Relaxed structures from a DFT study of randomly placed interstitial C atoms in NiAl (Pm-3m); 6.1 per 100 lattice sites, begun on the site that a DFT search chose

They can include metastable forms, forms that only their symmetry keeps from distorting, and reference structures, such as a clean host or a free molecule. Many lattices were held, and may come from another functional. Learned potentials proposed many of the starting structures, and made any amorphous part.

A periodic cell (106 Al, 13 C and 106 Ni atoms), relaxed in PBEsol with the lattice free:
225
Lattice="-0.0161 -11.5576 6.009 2.8337 -5.7664 -12.0008 14.2127 2.9071 2.999" pbc="T T T"
Al 4.201 -7.111 -10.516
Ni 8.615 -5.65 -9.202
Ni 5.689 -8.546 -9.062
Ni 2.759 -5.708 -9.088
Ni 5.687 -5.667 -9.135
Ni 11.355 -5.675 -9.026
Ni 2.863 -8.414 -8.939
Al 7.193 -9.997 -7.755
Al 7.14 -7.061 -7.844
Al 4.212 -4.274 -7.671
Al 7.185 -4.238 -7.704
Al 4.342 -7.061 -7.64
Al 9.912 -7.097 -7.601
Al 12.761 -4.326 -7.559
Al 15.602 -4.328 -7.568
Al 12.726 -7.159 -7.48
Al 9.886 -4.311 -7.521
Al 4.46 -9.979 -7.399
Al 4.304 -12.958 -7.052
Ni 8.463 -11.733 -6.249
Ni 2.941 -8.506 -6.227
Ni 2.837 -5.768 -6.173
Ni 5.781 -5.477 -6.241
Ni 14.183 -2.902 -6.19
Ni 11.278 -11.417 -6.099
Ni 8.436 -8.283 -6.089
Ni 11.204 -5.742 -6.053
Ni 2.755 -2.963 -6.097
Ni 11.331 -2.973 -6.081
Ni 5.696 -2.933 -6.141
Ni 2.827 -14.461 -5.957
Ni 11.102 -8.584 -6.036
Ni 5.686 -14.5 -5.935
Ni 2.977 -11.43 -5.931
Ni 6.038 -8.849 -5.937
Ni 14.171 -8.587 -5.884
C 6.821 -7.062 -5.885
Ni 14.213 -5.828 -5.948
Ni 8.37 -5.746 -5.941
Ni 8.465 -2.978 -5.916
Ni 5.848 -11.358 -5.836
C 7.657 -10.069 -5.82
Al 9.97 -13.024 -4.958
Al 12.789 -1.439 -4.935
Al 4.704 -7.153 -4.843
Al 4.258 -4.352 -4.753
Al 16.105 -7.25 -4.698
Al 15.583 -1.422 -4.663
Al 7.134 -15.849 -4.581
Al 12.764 -12.945 -4.591
Al 9.652 -10.054 -4.636
Al 1.429 -4.464 -4.622
Al 12.686 -4.314 -4.632
Al 15.554 -4.235 -4.604
Al 4.205 -15.861 -4.539
Al 7.119 -12.988 -4.522
Al 12.588 -10.058 -4.52
Al 15.698 -10.082 -4.489
Al 12.33 -7.219 -4.52
C 14.223 -7.185 -4.537
Al 9.902 -4.323 -4.488
Al 9.921 -1.488 -4.498
Al 4.241 -12.952 -4.425
Al 4.272 -9.948 -4.421
C 2.981 -8.136 -4.364
Al 9.785 -7.161 -4.397
Al 7.045 -4.309 -4.382
Al 7.004 -10.056 -3.975
Al 7.147 -7.144 -3.963
Ni 2.896 -6.4 -3.44
Ni 14.147 -8.616 -3.197
Ni 14.002 -5.761 -3.222
Ni 2.706 -14.43 -3.116
Ni 5.687 -14.422 -3.094
Ni 8.623 -14.415 -3.142
Ni 2.727 -11.458 -3.08
Ni 11.182 -11.502 -3.071
Ni 14.144 -11.447 -3.079
Ni 14.096 -2.871 -3.136
Ni 11.261 -14.354 -3
Ni 14.157 -14.388 -3.05
C 9.88 -12.945 -3.049
Ni 11.145 -8.728 -3.02
Ni 11.269 -5.685 -2.983
Ni 2.95 -2.851 -2.997
Ni 8.554 -2.893 -2.984
Ni 11.39 -2.848 -3.025
C 12.771 -1.465 -3.016
Ni 5.668 -11.676 -2.934
Ni 5.448 -5.616 -2.889
C 3.629 -4.703 -2.875
Ni 5.676 -2.886 -2.87
Ni 8.558 -11.522 -2.784
Ni 8.581 -5.663 -2.833
Ni 8.528 -8.654 -2.7
Ni 5.626 -8.523 -2.706
Ni 2.953 -8.847 -2.597
Al 1.723 -4.671 -1.995
Al 15.598 -7.101 -1.93
Al 15.366 -4.384 -1.752
Al 4.113 -13.084 -1.601
Al 15.547 -12.955 -1.595
Al 12.74 -12.921 -1.621
Al 12.743 -10.012 -1.587
Al 15.583 -10.002 -1.617
Al 12.697 -7.222 -1.578
Al 7.162 -13.097 -1.537
Al 1.401 -7.36 -1.487
Al 12.718 -4.408 -1.472
Al 1.393 -1.468 -1.542
Al 7.186 -1.462 -1.457
Al 9.965 -1.465 -1.458
Al 9.973 -7.17 -1.411
Al 7.157 -4.282 -1.424
Al 9.983 -4.265 -1.433
Al 4.264 -1.442 -1.403
Al 4.347 -10.283 -1.341
Al 7.159 -10.072 -1.336
Al 9.941 -10.066 -1.322
Al 7.127 -7.107 -1.308
Al 4.158 -7.025 -1.334
Al 4.375 -4.167 -1.152
Al 9.923 -12.973 -1.135
Al 1.38 -10.228 -1.089
Al 12.79 -1.641 -1.111
Ni 14.17 -11.432 -0.16
Ni 5.633 -12.024 -0.125
C 1.391 -4.216 -0.136
Ni 11.407 -11.424 0
Ni 2.93 -8.758 0.023
Ni 14.183 -8.548 0.023
C 15.577 -7.131 -0.014
Ni 14.091 -5.876 0.038
Ni 14.248 -3.096 0.022
Ni 2.794 -0.029 0.018
Ni 5.766 0.036 -0.037
Ni 8.596 0.021 -0.031
Ni 2.743 -11.806 0.119
Ni 8.46 -11.596 0.139
C 5.868 -10.224 0.141
Ni 8.625 -8.558 0.13
Ni 11.438 -8.61 0.079
Ni 5.581 -8.369 0.105
Ni 11.369 -5.779 0.07
Ni 5.759 -5.683 0.095
Ni 8.622 -5.714 0.055
Ni 8.597 -2.858 0.064
Ni 2.729 -2.816 0.095
Ni 5.836 -2.821 0.087
Ni 14.321 -0.197 0.068
Ni 11.326 -0.092 0.121
Ni 2.752 -5.504 0.163
Ni 11.31 -2.937 0.151
Al 1.47 -7.251 1.219
Al 4.297 -1.358 1.412
Al 4.274 -13.185 1.49
Al 4.353 -10.564 1.526
Al 9.989 -10.106 1.547
Al 12.808 -10.091 1.486
Al 15.543 -10.13 1.489
Al 4.262 -6.787 1.522
Al 7.191 -4.281 1.533
Al 4.327 -4.137 1.532
Al 7.196 -1.362 1.462
Al 12.782 1.399 1.511
Al 9.952 1.497 1.484
Al 1.377 -13.185 1.556
Al 7.062 -13.083 1.579
Al 1.414 -10.229 1.584
C 4.116 -8.669 1.556
Al 10.011 -7.17 1.607
Al 12.76 -7.18 1.639
Al 7.176 -7.144 1.571
Al 9.955 -4.311 1.598
Al 12.79 -4.33 1.568
Al 12.794 -1.48 1.57
Al 9.936 -1.426 1.57
Al 7.152 -10.073 1.666
Al 1.288 -4.192 1.82
Ni 11.352 -11.694 2.917
Ni 5.773 -2.758 2.874
Ni 14.231 0 2.946
Ni 2.846 -11.72 2.988
Ni 14.183 -11.7 2.953
Ni 8.52 -11.614 2.967
Ni 5.475 -8.669 2.993
Ni 8.629 -8.65 3.014
Ni 5.752 -5.684 2.983
Ni 2.846 -5.536 2.969
Ni 8.53 -2.814 3.03
Ni 11.368 -2.84 3.045
Ni 14.318 -2.806 2.955
Ni 11.345 -0.011 2.978
Ni 2.843 -8.915 3.053
Ni 11.432 -8.667 3.099
Ni 0.258 -8.545 3.063
C 1.918 -7.23 3.088
Ni 0.313 -5.999 3.098
Ni 8.568 -5.715 3.067
Ni 14.162 -5.703 3.079
Ni 11.371 -5.627 3.111
Ni 5.72 -11.698 3.176
Ni 14.111 -8.771 3.198
Al 7.115 -7.263 4.343
Al 4.12 -7.209 4.414
Al 7.069 -4.245 4.445
Al 1.384 -10.204 4.532
Al 4.236 -10.222 4.538
Al 9.992 -10.205 4.461
Al 7.111 -10.1 4.452
Al 9.971 -7.122 4.529
Al 12.783 -1.388 4.512
Al 12.788 -10.579 4.586
C 12.712 -8.679 4.559
Al 9.918 -4.199 4.557
Al 12.832 -4.141 4.584
Al 12.801 -6.781 4.686
Ni 8.645 -8.707 5.829
Ni 5.6 -8.636 5.815
Ni 11.408 -8.68 5.996
Ni 14.087 -8.707 5.964
Ni 11.271 -5.566 6.08
Al 7.163 -10.056 7.344
Al 12.777 -7.134 7.499
Ni 14.143 -8.655 8.944

A periodic cell (106 Al, 13 C and 106 Ni atoms), relaxed in PBEsol with the lattice free:
225
Lattice="-2.9355 5.8691 -11.4974 2.9656 -11.7124 -5.7433 -14.6278 -2.8845 0.0127" pbc="T T T"
Al -13.15 -7.29 -15.883
Al -10.236 -7.294 -15.95
Al -7.26 -7.272 -15.896
Al -4.421 -7.236 -15.877
Al -7.249 -4.424 -15.879
Al -4.303 -4.368 -15.791
Al -1.454 -4.422 -15.789
Ni -5.869 -2.995 -14.622
Ni -11.627 -8.738 -14.471
Ni -8.749 -8.701 -14.489
Ni -8.748 -5.932 -14.538
Ni -11.661 -5.839 -14.542
Ni -11.75 -2.969 -14.529
Ni -14.555 -5.883 -14.365
Ni -5.831 -5.902 -14.423
Ni 0.096 -5.903 -14.435
Ni -2.953 -5.835 -14.37
Ni -8.482 -2.829 -14.41
Ni -14.531 -2.983 -14.304
Ni -3.09 -2.795 -14.11
Ni -3.008 -0.114 -14.032
Al -10.165 -4.38 -13.351
Al -10.232 -1.548 -13.05
Al -12.999 -10.207 -13.019
Al -10.138 -10.158 -12.976
Al -13.05 -7.296 -13
Al -10.22 -7.317 -13.048
Al -7.352 -7.339 -12.954
Al -1.468 -7.237 -13.019
Al -7.332 -4.68 -13.007
Al -13.023 -4.44 -12.975
Al -1.374 -4.444 -13.002
C -6.876 -2.768 -12.987
Al -5.033 -1.49 -12.99
Al -7.558 -0.941 -13.047
Al -10.259 1.085 -13.038
Al -4.442 -7.229 -12.919
Al -4.522 -4.422 -12.909
Al -13.002 -1.61 -12.9
Al -1.234 -1.551 -12.894
Al -4.544 1.556 -12.905
Al -15.896 -1.597 -12.841
C -3.16 -1.438 -12.391
Ni -8.603 -2.865 -11.802
Ni 0.03 -8.602 -11.675
Ni -14.705 3.008 -11.701
Ni -8.88 3.029 -11.704
Ni -11.623 -8.753 -11.559
Ni 0.135 -5.921 -11.607
Ni -2.934 -5.797 -11.551
Ni -2.883 -3.19 -11.559
Ni -11.699 3.025 -11.606
Ni -5.994 3.057 -11.553
Ni -8.8 -8.718 -11.485
Ni -2.965 -8.573 -11.493
Ni -8.852 -5.991 -11.505
Ni -14.485 -5.856 -11.529
Ni -5.927 -5.925 -11.475
Ni -11.493 -5.764 -11.549
C -9.939 -4.36 -11.468
Ni -11.589 -0.137 -11.475
Ni -6.058 0.251 -11.539
Ni -2.978 0.316 -11.52
Ni -5.867 -8.646 -11.438
Ni -11.451 -3.062 -11.443
Ni -14.434 -3.007 -11.438
Ni -14.286 -0.122 -11.446
Ni -8.88 0.092 -11.388
Ni -3.041 2.857 -11.373
Ni -6.144 -3.049 -11.195
Al -4.4 -1.465 -10.409
Al -13.119 -10.21 -10.162
Al -13.074 -7.308 -10.169
Al -1.297 -4.476 -10.201
Al -13.096 1.542 -10.154
Al -4.331 -10.071 -10.108
Al -1.394 -7.258 -10.143
Al -13.008 -4.441 -10.091
Al -1.38 -1.486 -10.122
Al -10.304 1.562 -10.11
Al -7.516 1.681 -10.114
Al -4.431 4.462 -10.099
Al -10.256 -10.166 -10.042
Al -7.276 -10.105 -10.041
Al -10.247 -7.382 -10.002
Al -7.363 -7.389 -9.97
Al -4.353 -7.185 -10.03
Al -4.467 -4.409 -10.019
C -7.831 -2.909 -9.977
Al -12.917 -1.544 -10.022
Al -10.086 -1.501 -10.001
Al -15.658 -1.45 -10.029
Al -7.3 -1.059 -10.02
Al -15.993 1.467 -10.035
Al -4.824 1.58 -10.018
Al -7.424 -4.795 -9.947
C -2.931 1.436 -9.924
Al -10.207 -4.501 -9.607
C -3.03 -1.338 -8.947
Ni 0.039 -8.801 -8.774
Ni -14.509 -5.861 -8.752
Ni -2.692 -3.224 -8.764
Ni -11.828 -11.647 -8.71
Ni -5.734 -11.485 -8.721
Ni -11.829 -8.762 -8.661
Ni -2.805 -8.658 -8.686
Ni 0.083 -5.863 -8.716
Ni -2.772 -5.782 -8.682
Ni -14.377 0.067 -8.657
Ni -2.915 2.97 -8.692
Ni -8.713 -11.492 -8.57
Ni -5.694 -8.642 -8.607
Ni -11.714 -6.013 -8.588
Ni -6.262 -2.979 -8.648
Ni -14.391 -2.946 -8.647
Ni -11.624 0.072 -8.637
Ni -8.887 0.228 -8.595
Ni -8.856 3.051 -8.644
Ni -6.059 3.081 -8.619
Ni -8.832 -8.809 -8.481
Ni -5.88 -5.889 -8.508
Ni -11.556 -2.868 -8.526
Ni -6.159 0.295 -8.504
Ni -8.849 -6.083 -8.407
Ni -8.864 -2.915 -8.351
Ni -2.881 0.458 -8.166
Al -4.622 -1.389 -7.669
Al -13.068 -4.428 -7.421
Al -1.411 -1.467 -7.363
Al -4.384 -4.135 -7.263
Al -10.305 -12.84 -7.189
Al -10.678 -10.167 -7.162
Al -1.372 -10.184 -7.248
Al 1.398 -10.204 -7.173
Al -6.877 -10.136 -7.182
Al -4.203 -10.066 -7.221
Al 1.349 -7.356 -7.219
Al -1.363 -7.313 -7.239
Al -4.225 -7.229 -7.184
Al -1.239 -4.379 -7.233
Al -15.658 -1.396 -7.182
Al -12.981 -1.4 -7.151
Al -7.479 -1.273 -7.179
Al -10.305 1.606 -7.183
Al -4.681 1.67 -7.181
C -8.778 -10.199 -7.133
Al -10.391 -7.366 -7.059
Al -7.276 -7.403 -7.136
Al -13.174 -7.327 -7.146
Al -7.462 -4.448 -7.114
Al -10.26 -1.345 -7.09
Al -7.473 1.669 -7.126
Al -10.249 -4.475 -6.985
C -2.85 1.234 -6.283
C -4.314 -5.623 -5.892
C -4.231 -2.416 -5.939
Ni 0.009 -11.684 -5.757
Ni -8.743 -11.586 -5.784
Ni -2.829 -11.593 -5.784
Ni -8.808 -8.847 -5.752
Ni -6.146 -2.754 -5.834
Ni -3.289 -0.52 -5.822
Ni -14.459 0.058 -5.76
Ni -5.987 0.112 -5.783
Ni -11.86 -11.663 -5.674
Ni -5.736 -11.637 -5.738
Ni -2.788 -8.782 -5.739
Ni 0.013 -8.779 -5.713
Ni -5.623 -8.734 -5.702
Ni -8.768 -6.012 -5.694
Ni -6.124 -5.864 -5.75
Ni 0.052 -5.906 -5.72
Ni -2.485 -5.77 -5.723
Ni -2.443 -2.943 -5.715
Ni -8.839 -2.84 -5.709
Ni 0.107 -2.84 -5.665
Ni -11.681 0.179 -5.698
Ni -8.861 0.192 -5.735
Ni -11.918 -8.814 -5.639
Ni -11.831 -5.823 -5.593
Ni -11.693 -2.976 -5.604
Ni -14.315 -2.871 -5.628
C -13.101 -4.365 -5.503
Al -4.385 -4.141 -4.463
Al -1.516 1.434 -4.531
Al -4.348 1.515 -4.478
Al -7.184 -10.198 -4.415
Al -4.244 -7.154 -4.427
Al -7.467 -4.363 -4.363
Al -10.312 -10.278 -4.334
Al -10.307 -7.399 -4.335
Al -7.275 -7.433 -4.318
Al -10.239 -1.311 -4.286
Al -7.409 -1.305 -4.345
Al 1.401 -7.382 -4.17
Al -1.401 -7.297 -4.247
Al -10.227 -4.428 -4.204
Al -1.263 -4.379 -4.195
Al -4.616 -1.453 -4.162
Al -1.343 -1.424 -4.249
Al -13.079 -1.311 -4.231
Al -13.174 -7.391 -4.143
Al -13.148 -4.313 -3.597
Ni -5.858 -5.725 -3.181
Ni -8.808 -6.041 -2.955
Ni -2.916 0.013 -2.98
Ni -5.828 0.229 -3.004
Ni -2.98 -5.597 -2.946
Ni -6.063 -2.957 -2.889
Ni -8.797 -2.823 -2.883
Ni -2.895 -2.843 -2.913
Ni -14.824 -2.671 -2.85
Ni -11.592 -6.048 -2.755
Ni -11.432 -2.766 -2.771
Ni 0.106 -3.186 -2.608
C -13.142 -3.042 -1.844
Al -4.454 -4.201 -1.561
C -7.429 -2.892 -1.5
Al -10.15 -1.261 -1.46
Al -4.398 -1.338 -1.499
Al -7.257 -1.005 -1.537
Al -10.146 -4.484 -1.447
Al -1.456 -1.467 -1.445
Al -13.036 -4.847 -1.114
Ni -14.474 -2.97 -0.161

A periodic cell (106 Al, 13 C and 106 Ni atoms), relaxed in PBEsol with the lattice free:
225
Lattice="-0.0286 -5.8038 11.7836 -8.6698 8.6918 5.9062 -11.5107 -8.6763 -2.9023" pbc="T T T"
Al -10.442 -7.161 -1.471
Al -13.113 -7.167 -1.404
Ni -8.595 -5.889 -0.087
Ni -11.739 -5.652 -0.033
Ni -11.696 -8.506 0.064
Ni -14.461 -5.693 0.074
Ni -8.64 -2.925 0.088
Ni -5.673 -2.892 0.157
Al -10.287 -7.042 1.309
Al -7.077 -4.378 1.415
Al -10.134 -4.345 1.399
Al -15.864 -4.225 1.526
Al -12.917 -1.446 1.462
Al -13.107 -7.041 1.591
Al -4.157 -4.397 1.571
Al -13.047 -4.247 1.554
Al -10.092 -1.529 1.574
Al -7.159 -1.526 1.568
Al -4.309 -1.445 1.628
Al -1.485 -1.355 1.572
Al -4.403 1.461 1.564
Ni -8.405 -5.874 2.605
Ni -5.689 -5.919 2.849
Ni -8.861 -8.417 2.947
Ni -8.614 -3.073 2.86
Ni -14.535 -2.645 2.881
Ni -14.306 -0.009 2.891
Ni -17.19 0.188 2.895
Ni -5.608 -3.1 2.981
Ni -2.766 -2.944 3.043
Ni -17.255 -2.619 3.003
C -15.854 -1.228 3
Ni -11.468 -0.007 2.956
Ni -8.58 -0.024 3.03
Ni -2.962 0.138 3.022
Ni -8.677 3.02 2.971
Ni -5.738 3.015 3
Ni -11.469 -8.305 3.099
Ni -14.558 -5.661 3.058
Ni -5.785 0.032 3.095
C -10.075 -6.722 3.224
Ni -11.451 -3.111 3.155
Ni -11.835 -5.735 3.255
Al -9.654 -4.72 4.169
Al -7.251 -7.284 4.322
Al -15.327 1.649 4.311
Al -7.04 -4.599 4.382
Al -4.213 -4.593 4.435
Al -13.341 -4.076 4.424
C -1.379 -2.911 4.403
Al -7.154 -1.933 4.377
Al -10.004 -1.571 4.391
Al -4.344 -1.488 4.407
Al -12.961 -1.359 4.386
C -7.187 -0.031 4.43
Al -12.747 1.518 4.38
Al -10.024 1.515 4.422
Al -13.038 -10.107 4.502
Al -10.201 -10.067 4.468
Al -13.244 -7.341 4.528
Al -15.989 -4.023 4.474
Al -18.858 -1.299 4.535
C -17.199 1.311 4.497
Al -4.388 1.548 4.493
Al -7.21 1.868 4.453
Al -7.185 4.534 4.508
Al -1.473 -1.002 4.571
Al -10.025 4.37 4.565
C -11.442 -4.477 4.834
Al -12.866 4.378 4.751
Al -15.936 -1.147 4.885
Al -10.341 -7.214 5.054
Ni -14.677 -5.58 5.651
Ni -8.527 -3.201 5.806
Ni -5.679 -3.146 5.837
Ni -11.653 -2.775 5.804
Ni -2.835 -2.771 5.803
Ni -11.402 -0.059 5.825
Ni -8.529 -0.112 5.811
Ni -11.632 -11.563 5.932
Ni -5.798 -6.079 5.913
Ni -5.854 -0.1 5.877
Ni -14.181 0.091 5.904
Ni -14.664 -8.825 5.99
Ni -8.649 -8.693 5.965
Ni -8.466 -5.98 6.022
C -2.857 -4.689 5.991
Ni -17.432 -2.676 6.029
Ni -3.116 -0.047 5.986
Ni -17.542 0.162 6.049
Ni -14.208 2.861 6.008
Ni -11.399 2.874 5.983
Ni -8.608 3.052 5.983
Ni -5.78 3.121 5.954
Ni -8.676 5.902 5.97
Ni -11.665 -8.845 6.05
Ni -12.239 -5.808 6.082
Ni -14.519 -2.629 6.062
Ni -11.49 5.872 6.092
Al -10.272 -4.541 6.726
Al -9.984 -1.603 7.212
Al -15.739 1.38 7.239
Al -7.17 1.496 7.244
C -13.759 -5.857 7.315
Al -7.116 -4.546 7.325
Al -7.192 -1.734 7.272
Al -4.374 -1.663 7.307
Al -12.8 1.386 7.333
Al -9.931 1.358 7.253
Al -4.481 1.483 7.323
Al -13.119 -10.264 7.415
Al -15.738 -6.737 7.39
Al -4.326 -4.595 7.391
Al -1.425 -4.45 7.377
Al -15.959 -4.099 7.427
Al -12.893 -1.37 7.385
Al -10.037 4.376 7.438
Al -7.246 4.537 7.407
Al -10.111 -10.164 7.468
Al -7.241 -7.373 7.527
Al -13.144 -3.988 7.487
Al -18.87 -1.27 7.506
Al -16.037 -1.296 7.525
Al -12.988 -7.624 7.573
Al -10.099 -7.28 7.592
Al -4.454 -7.563 7.812
Ni -8.494 -0.15 8.611
Ni -5.77 -0.224 8.602
Ni -14.774 -8.77 8.738
C -10.123 -4.62 8.655
Ni -8.697 -3.211 8.678
Ni -5.768 -3.171 8.75
Ni -11.309 -0.108 8.721
Ni -11.35 2.721 8.719
Ni -11.745 -5.718 8.777
Ni -11.324 -3.051 8.8
Ni -2.934 -3.083 8.833
Ni -14.421 -0.02 8.772
Ni -8.576 2.868 8.758
Ni -5.776 3.119 8.751
Ni -11.69 -11.533 8.885
Ni -2.907 -5.978 8.915
Ni -8.599 -5.809 8.9
Ni -17.339 -5.634 8.883
Ni -17.478 -2.844 8.898
Ni -14.559 -2.685 8.916
Ni -8.705 5.933 8.935
Ni -8.681 -11.691 9.017
Ni -11.45 -8.731 8.957
Ni -8.67 -8.73 9.03
Ni -5.802 -5.942 8.963
Ni -6.027 -8.733 9.128
Ni -14.4 -5.667 9.107
Al -7.037 1.376 9.857
Al -12.905 1.309 10.018
Al -9.862 1.277 10.117
Al -7.201 -1.66 10.17
Al -9.877 -1.589 10.164
Al -12.842 -1.459 10.159
C -4.638 0.065 10.187
Al -13.126 -10.065 10.25
Al -15.926 -7.167 10.292
Al -1.538 -4.393 10.333
Al -4.438 -1.864 10.252
Al -16.052 -1.377 10.298
Al -7.263 4.374 10.276
Al -10.142 -10.167 10.379
Al -10.123 -7.258 10.448
Al -12.982 -7.227 10.375
Al -4.37 -4.516 10.351
Al -7.203 -4.443 10.402
Al -18.83 -4.267 10.381
Al -15.936 -4.229 10.351
Al -12.931 -4.224 10.405
Al -7.211 -10.178 10.464
Al -4.335 -7.298 10.502
Al -7.272 -7.247 10.496
Al -10.095 3.862 10.462
Al -10.029 -4.439 10.599
Ni -11.079 -0.136 11.561
Ni -14.464 -8.666 11.732
Ni -14.369 -5.667 11.717
Ni -14.464 -2.755 11.674
Ni -14.672 -0.007 11.698
Ni -8.447 0.016 11.67
Ni -8.717 5.791 11.731
Ni -11.635 -8.731 11.765
Ni -0.167 -5.773 11.804
Ni -5.837 -2.995 11.839
Ni -3.007 -3.007 11.795
Ni -11.367 -2.857 11.751
Ni -17.402 -2.826 11.835
Ni -5.835 -0.159 11.764
C -12.855 0.461 11.839
C -6.958 1.4 11.755
Ni -8.403 2.71 11.758
Ni -11.506 -5.805 11.934
Ni -5.799 -5.834 11.923
Ni -2.956 -5.799 11.881
Ni -17.374 -5.559 11.879
Ni -8.571 -2.928 11.851
Ni -8.668 -5.866 11.978
Ni -11.928 2.18 11.999
Al -12.867 -1.412 12.801
Al -15.88 -7.109 12.891
Al -15.765 -4.191 13.22
Al -9.95 -1.411 13.222
Al -18.858 -4.261 13.33
Al -12.932 -4.268 13.254
Al -15.953 -1.452 13.339
Al -7.223 -1.464 13.322
Al -4.403 -1.489 13.268
Al -9.993 1.375 13.283
Al -10.08 -4.308 13.384
Al -7.235 -4.339 13.356
Al -7.228 1.491 13.639
Ni -14.176 -2.572 14.624
Ni -11.554 -2.647 14.68
C -12.987 -0.899 14.656
Ni -5.801 -0.042 14.728
Ni -8.746 2.935 14.797
Ni -11.276 -0.046 14.868
Ni -8.677 0.003 14.872
Al -10.133 1.458 16.312
Al -7.282 1.575 16.297
